Relaxed structures: R-3c Ga2O3(0001) on P63mc CdSe(0001)A

3 cells of Ga2O3(0001) on 4 of CdSe(0001)A, with [1-100] along [11-20]; the film is strained by +0.2% and +0.2% in the plane and −0.1% along its normal. The learned potential PET-MAD placed the film on the substrate, for up to three pairs of terminations. DFT then relaxed up to 6 Å on each side of the interface, with the rest of the substrate held and the rest of the film rigid, and the same atoms of each slab alone.

The interface (28 Cd, 48 Ga, 72 O and 28 Se atoms), relaxed in r2SCAN+rVV10:
176
Lattice="8.6569 0 0 -4.3285 7.4971 0 0 0 53.76" pbc="T T F"
Cd 6.493 3.735 6.553
Se 2.168 1.248 7.347
Se 6.497 1.343 7.582
Se -0.092 4.949 7.568
Se 4.42 4.94 7.587
Cd 2.167 6.235 8.248
Cd 0.19 2.4 8.55
Cd 4.155 2.378 8.552
Cd -2.165 6.456 8.551
Se 2.164 6.247 10.967
Se 0.008 2.495 11.17
Se 4.32 2.494 11.172
Se -2.165 6.257 11.172
Cd 2.164 1.25 11.977
Cd 6.493 1.25 11.977
Cd 0 4.998 11.977
Cd 4.329 4.998 11.977
Se 2.164 1.25 14.629
Se 6.493 1.25 14.629
Se 0 4.998 14.629
Se 4.329 4.998 14.629
Cd 0 2.499 15.501
Cd 4.329 2.499 15.501
Cd -2.164 6.248 15.501
Cd 2.164 6.248 15.501
Se 0 2.499 18.154
Se 4.329 2.499 18.154
Se -2.164 6.248 18.154
Se 2.164 6.248 18.154
Cd 2.164 1.25 19.025
Cd 6.493 1.25 19.025
Cd 0 4.998 19.025
Cd 4.329 4.998 19.025
Se 2.164 1.25 21.678
Se 6.493 1.25 21.678
Se 0 4.998 21.678
Se 4.329 4.998 21.678
Cd 0 2.499 22.55
Cd 4.329 2.499 22.55
Cd -2.164 6.248 22.55
Cd 2.164 6.248 22.55
Se -0.117 2.327 25.196
Se 4.178 2.762 25.185
Se -2.075 6.197 25.163
Se 2.066 6.359 25.209
Cd 2.179 1.223 25.978
Cd 0.058 4.827 25.959
Cd 6.189 1.417 26.137
Cd 4.265 5.31 26.145
Se 2.492 0.855 28.538
Se 6.176 0.539 28.625
Se 0.725 3.963 28.567
Se 5.24 4.976 28.581
Cd -0.075 1.157 29.403
Cd 3.6 3.158 29.428
Cd -0.603 6.087 29.509
Ga 5.378 0.981 30.9
Ga 5.176 5.88 30.866
Ga 0.883 3.583 30.984
O 3.831 0.069 31.387
O 0.85 0.175 31.355
O -0.555 2.525 31.401
O 2.434 2.678 31.4
O 5.16 2.736 31.388
O -1.839 5.193 31.404
O 3.708 4.999 31.481
O 0.831 5.315 31.502
O 6.852 0.164 31.571
Ga 2.368 0.956 32.252
Ga -1.972 3.486 32.279
Ga 2.373 5.985 32.382
Ga 3.801 3.476 32.737
Ga -0.52 0.973 32.756
Ga -0.513 5.993 32.767
O 1.037 1.729 33.623
O 3.68 1.75 33.632
O -0.639 4.247 33.645
O 5.367 4.238 33.64
O -1.955 6.952 33.632
O 6.698 1.966 33.662
O 2.37 4.429 33.689
O 1.024 6.734 33.723
O 3.702 6.753 33.712
Ga 5.247 0.99 34.482
Ga 0.918 3.468 34.487
Ga -3.398 5.971 34.484
Ga 2.367 0.977 35.068
Ga -1.962 3.472 35.067
Ga 2.364 5.978 35.121
O 3.929 0.224 35.894
O 6.561 0.225 35.909
O 5.249 2.497 35.886
O -0.39 2.716 35.884
O 2.232 2.709 35.889
O 0.922 4.986 35.909
O -2.091 5.214 35.879
O 3.94 5.214 35.906
O -3.395 7.495 35.894
Ga -0.521 0.976 36.71
Ga 3.807 3.475 36.71
Ga -0.522 5.974 36.71
Ga 5.251 0.976 37.3
Ga 0.922 3.475 37.3
Ga -3.406 5.974 37.3
O 0.792 1.736 38.122
O 6.822 1.735 38.122
O 3.809 1.957 38.122
O 2.493 4.234 38.122
O 5.121 4.235 38.122
O -0.52 4.456 38.122
O -1.835 6.733 38.122
O 0.792 6.734 38.122
O 3.809 6.955 38.122
Ga 2.364 0.977 38.943
Ga -1.965 3.476 38.943
Ga 2.364 5.975 38.943
Ga -0.521 0.976 39.535
Ga 3.807 3.476 39.535
Ga -0.522 5.974 39.535
O 1.051 0.217 40.355
O 3.678 0.218 40.357
O 2.363 2.495 40.355
O -0.651 2.717 40.357
O 5.379 2.716 40.355
O -1.965 4.994 40.355
O 1.051 5.216 40.355
O 3.678 5.216 40.357
O 2.363 7.493 40.355
Ga 5.25 0.976 41.179
Ga 0.921 3.475 41.179
Ga -3.407 5.974 41.179
Ga 2.365 0.976 41.769
Ga -1.963 3.475 41.769
Ga 2.365 5.974 41.769
O 3.936 1.735 42.591
O 6.563 1.736 42.591
O 0.923 1.957 42.592
O -0.392 4.234 42.591
O 2.235 4.235 42.591
O 5.251 4.456 42.592
O -2.094 6.734 42.591
O 3.936 6.733 42.591
O 0.923 6.955 42.592
Ga -0.522 0.977 43.42
Ga 3.806 3.476 43.42
Ga -0.522 5.975 43.42
Ga 5.25 0.976 43.984
Ga 0.921 3.475 43.984
Ga -3.407 5.974 43.984
O 3.802 0.022 44.838
O 0.82 0.207 44.84
O 6.8 0.2 44.839
O -0.526 2.521 44.838
O 2.472 2.699 44.839
O 5.148 2.706 44.84
O 3.802 5.02 44.838
O -1.856 5.198 44.839
O 0.82 5.205 44.84
Ga 2.365 0.976 45.834
Ga -1.964 3.474 45.834
Ga 2.365 5.974 45.834
Ga -0.521 0.975 46.189
Ga 3.808 3.474 46.189
Ga -0.521 5.973 46.189
O 0.984 1.705 47.072
O 3.687 1.805 47.072
O 6.752 1.914 47.073
O 5.313 4.204 47.072
O -0.641 4.304 47.072
O 2.424 4.413 47.073
O 0.984 6.703 47.072
O 3.687 6.803 47.072
O -1.905 6.912 47.073
Ga 5.251 0.976 47.2
Ga 0.923 3.475 47.2
Ga -3.406 5.974 47.2

The strained slab of R-3c Ga2O3(0001) alone (48 Ga and 72 O atoms), relaxed in r2SCAN+rVV10:
120
Lattice="8.6569 0 0 -4.3285 7.4971 0 0 0 30.24" pbc="T T F"
Ga 5.238 0.971 7.208
Ga 0.91 3.47 7.208
Ga -3.419 5.969 7.208
O 3.736 0.033 7.295
O 6.802 0.14 7.295
O 0.848 0.243 7.295
O -0.593 2.532 7.295
O 2.474 2.639 7.294
O 5.176 2.742 7.295
O 3.736 5.031 7.295
O -1.855 5.138 7.294
O 0.848 5.24 7.295
Ga 2.352 0.971 8.174
Ga -1.976 3.47 8.174
Ga 2.353 5.969 8.174
Ga -0.533 0.971 8.53
Ga 3.795 3.47 8.53
Ga -0.533 5.969 8.529
O 1.011 1.742 9.524
O 3.691 1.747 9.524
O 6.683 1.923 9.524
O -0.637 4.246 9.524
O 5.34 4.241 9.524
O 2.354 4.422 9.524
O 1.011 6.74 9.524
O 3.691 6.746 9.524
O -1.974 6.921 9.523
Ga 5.238 0.971 10.39
Ga 0.909 3.47 10.39
Ga -3.419 5.969 10.39
Ga 2.353 0.971 10.939
Ga -1.976 3.47 10.939
Ga 2.353 5.969 10.939
O 3.918 0.217 11.772
O 6.551 0.205 11.772
O 5.245 2.491 11.772
O -0.411 2.716 11.772
O 2.223 2.703 11.773
O 0.917 4.991 11.772
O -2.106 5.203 11.773
O 3.919 5.215 11.772
O -3.412 7.489 11.772
Ga -0.533 0.971 12.589
Ga 3.795 3.47 12.589
Ga -0.533 5.969 12.589
Ga 5.239 0.971 13.179
Ga 0.91 3.47 13.179
Ga -3.418 5.969 13.179
O 0.78 1.731 14.001
O 6.81 1.73 14.001
O 3.797 1.952 14.001
O 2.481 4.229 14.001
O 5.109 4.23 14.001
O -0.531 4.451 14.001
O -1.847 6.728 14.001
O 0.78 6.729 14.001
O 3.797 6.95 14.001
Ga 2.352 0.972 14.821
Ga -1.976 3.471 14.821
Ga 2.352 5.97 14.821
Ga -0.533 0.971 15.414
Ga 3.795 3.47 15.414
Ga -0.533 5.969 15.414
O 1.039 0.212 16.234
O 3.666 0.213 16.236
O 2.352 2.49 16.234
O -0.663 2.712 16.236
O 5.367 2.711 16.234
O -1.977 4.989 16.234
O 1.039 5.21 16.234
O 3.666 5.211 16.236
O 2.352 7.488 16.234
Ga 5.238 0.971 17.058
Ga 0.91 3.47 17.058
Ga -3.419 5.969 17.058
Ga 2.353 0.971 17.648
Ga -1.975 3.47 17.648
Ga 2.353 5.969 17.648
O 3.924 1.73 18.47
O 6.552 1.731 18.47
O 0.911 1.952 18.47
O -0.404 4.229 18.47
O 2.223 4.23 18.47
O 5.24 4.451 18.47
O -2.105 6.729 18.47
O 3.924 6.728 18.47
O 0.911 6.95 18.47
Ga -0.534 0.972 19.299
Ga 3.795 3.471 19.299
Ga -0.534 5.97 19.299
Ga 5.238 0.971 19.863
Ga 0.909 3.47 19.863
Ga -3.419 5.969 19.863
O 3.79 0.017 20.717
O 0.808 0.202 20.719
O 6.789 0.195 20.718
O -0.538 2.516 20.717
O 2.46 2.694 20.718
O 5.137 2.701 20.719
O 3.79 5.015 20.717
O -1.868 5.193 20.718
O 0.808 5.2 20.719
Ga 2.353 0.97 21.713
Ga -1.976 3.469 21.713
Ga 2.353 5.968 21.713
Ga -0.533 0.97 22.068
Ga 3.796 3.469 22.068
Ga -0.533 5.968 22.068
O 0.972 1.7 22.951
O 3.675 1.8 22.951
O 6.741 1.909 22.952
O 5.301 4.199 22.951
O -0.653 4.299 22.951
O 2.412 4.408 22.952
O 0.972 6.698 22.951
O 3.675 6.798 22.951
O -1.916 6.907 22.952
Ga 5.239 0.971 23.079
Ga 0.911 3.47 23.079
Ga -3.417 5.969 23.079

The interface (28 Cd, 48 Ga, 72 O and 28 Se atoms), relaxed in r2SCAN+rVV10:
176
Lattice="8.6569 0 0 -4.3285 7.4971 0 0 0 56" pbc="T T F"
Se 2.164 1.189 6.878
Se -0.056 5.033 6.881
Se 4.388 5.036 6.883
Cd 0.44 2.755 7.962
Cd 3.894 2.754 7.957
Cd 2.164 5.75 7.955
Cd -2.161 6.254 7.967
Se -0.002 2.505 10.555
Se 4.327 2.504 10.553
Se -2.165 6.254 10.625
Se 2.164 6.253 10.55
Cd 2.163 1.253 11.445
Cd 6.491 1.254 11.438
Cd -0.002 5.006 11.444
Cd 4.331 5.004 11.444
Se 2.164 1.25 14.094
Se 6.493 1.25 14.094
Se 0 4.998 14.094
Se 4.329 4.998 14.094
Cd 0 2.499 14.966
Cd 4.329 2.499 14.966
Cd -2.164 6.248 14.966
Cd 2.164 6.248 14.966
Se 0 2.499 17.618
Se 4.329 2.499 17.618
Se -2.164 6.248 17.618
Se 2.164 6.248 17.618
Cd 2.164 1.25 18.49
Cd 6.493 1.25 18.49
Cd 0 4.998 18.49
Cd 4.329 4.998 18.49
Se 2.164 1.25 21.143
Se 6.493 1.25 21.143
Se 0 4.998 21.143
Se 4.329 4.998 21.143
Cd 0 2.499 22.014
Cd 4.329 2.499 22.014
Cd -2.164 6.248 22.014
Cd 2.164 6.248 22.014
Se 0 2.499 24.667
Se 4.329 2.499 24.667
Se -2.164 6.248 24.667
Se 2.164 6.248 24.667
Cd 6.492 1.271 25.465
Cd -0.019 4.989 25.47
Cd 4.343 4.99 25.452
Cd 2.159 1.251 25.785
Se 6.466 1.257 28.074
Se -0.028 4.977 28.081
Se 4.34 4.985 28.058
Cd 2.157 6.235 28.265
Se 2.141 1.246 28.641
Cd -0.16 2.559 29.292
Cd 4.432 2.574 29.279
Cd -2.171 6.093 29.286
Se 6.461 3.742 30.592
Ga 6.414 3.733 32.992
O 0.516 2.076 33.297
O 3.595 2.168 33.296
O 2.139 4.456 33.322
Ga 2.082 6.232 33.341
O -2.191 6.953 33.297
O 0.515 7.07 33.321
O 3.591 7.168 33.321
Ga 2.082 1.233 33.355
O 6.48 1.974 33.392
O 4.854 4.551 33.389
O -0.756 4.674 33.398
Ga 4.972 1.242 34.217
Ga 0.631 3.731 34.22
Ga 4.974 6.223 34.215
Ga 7.847 1.247 34.567
Ga 3.54 3.731 34.566
Ga -0.811 6.22 34.57
O 0.646 0.3 35.533
O 3.608 0.456 35.536
O 1.992 2.945 35.535
O 6.308 0.449 35.566
O 4.949 2.761 35.591
O -0.675 2.952 35.593
O 0.65 5.285 35.568
O -2.358 5.484 35.592
O 3.618 5.463 35.563
Ga 2.081 1.234 36.44
Ga 6.41 3.732 36.397
Ga 2.083 6.232 36.443
Ga 4.972 1.243 36.981
Ga 0.628 3.732 36.982
Ga 4.973 6.222 36.98
O 0.773 1.999 37.813
O 3.399 1.983 37.814
O 6.409 2.214 37.813
O -0.932 4.492 37.813
O 5.094 4.492 37.812
O 2.071 4.707 37.811
O 0.765 7.003 37.811
O 3.408 6.984 37.811
O -2.257 7.215 37.813
Ga 7.852 1.233 38.627
Ga 3.523 3.732 38.627
Ga -0.805 6.231 38.627
Ga 2.081 1.234 39.217
Ga 6.409 3.733 39.217
Ga 2.081 6.232 39.217
O 3.522 0.252 40.039
O 0.51 0.476 40.04
O 6.538 0.475 40.039
O -0.806 2.751 40.039
O 2.209 2.974 40.039
O 4.839 2.975 40.04
O 3.522 5.25 40.039
O -2.119 5.473 40.039
O 0.51 5.474 40.04
Ga 4.965 1.234 40.86
Ga 0.636 3.733 40.86
Ga 4.965 6.232 40.86
Ga 7.851 1.234 41.453
Ga 3.523 3.732 41.453
Ga -0.806 6.231 41.453
O 3.65 1.992 42.273
O 6.279 1.992 42.274
O 0.638 2.216 42.272
O -0.678 4.491 42.273
O 1.951 4.491 42.274
O 4.966 4.715 42.272
O -2.378 6.99 42.274
O 3.65 6.99 42.273
O 0.638 7.213 42.272
Ga 2.08 1.233 43.096
Ga 6.409 3.732 43.096
Ga 2.08 6.231 43.096
Ga 4.966 1.234 43.686
Ga 0.638 3.733 43.686
Ga 4.966 6.232 43.686
O 6.408 0.252 44.509
O 0.766 0.475 44.508
O 3.396 0.476 44.509
O 2.079 2.751 44.509
O -0.933 2.975 44.509
O 5.095 2.974 44.508
O -2.249 5.25 44.509
O 0.766 5.473 44.508
O 3.396 5.474 44.509
Ga 7.85 1.233 45.337
Ga 3.522 3.732 45.337
Ga -0.807 6.231 45.337
Ga 2.08 1.233 45.901
Ga 6.409 3.732 45.901
Ga 2.08 6.231 45.901
O 0.532 2.01 46.757
O 6.511 2.002 46.755
O 3.528 2.188 46.756
O 2.183 4.501 46.755
O 4.86 4.509 46.757
O -0.8 4.687 46.756
O -2.146 7 46.755
O 0.532 7.008 46.757
O 3.528 7.186 46.756
Ga 4.967 1.233 47.751
Ga 0.638 3.732 47.751
Ga 4.967 6.231 47.751
Ga 7.853 1.233 48.106
Ga 3.525 3.732 48.106
Ga -0.804 6.231 48.106
O 0.581 0.295 48.989
O 3.645 0.403 48.989
O 6.348 0.505 48.99
O 4.91 2.794 48.989
O -0.684 2.902 48.989
O 2.019 3.004 48.99
O 0.581 5.293 48.989
O 3.645 5.401 48.989
O -2.309 5.503 48.99
Ga 2.081 1.235 49.117
Ga 6.41 3.733 49.117
Ga 2.081 6.232 49.117
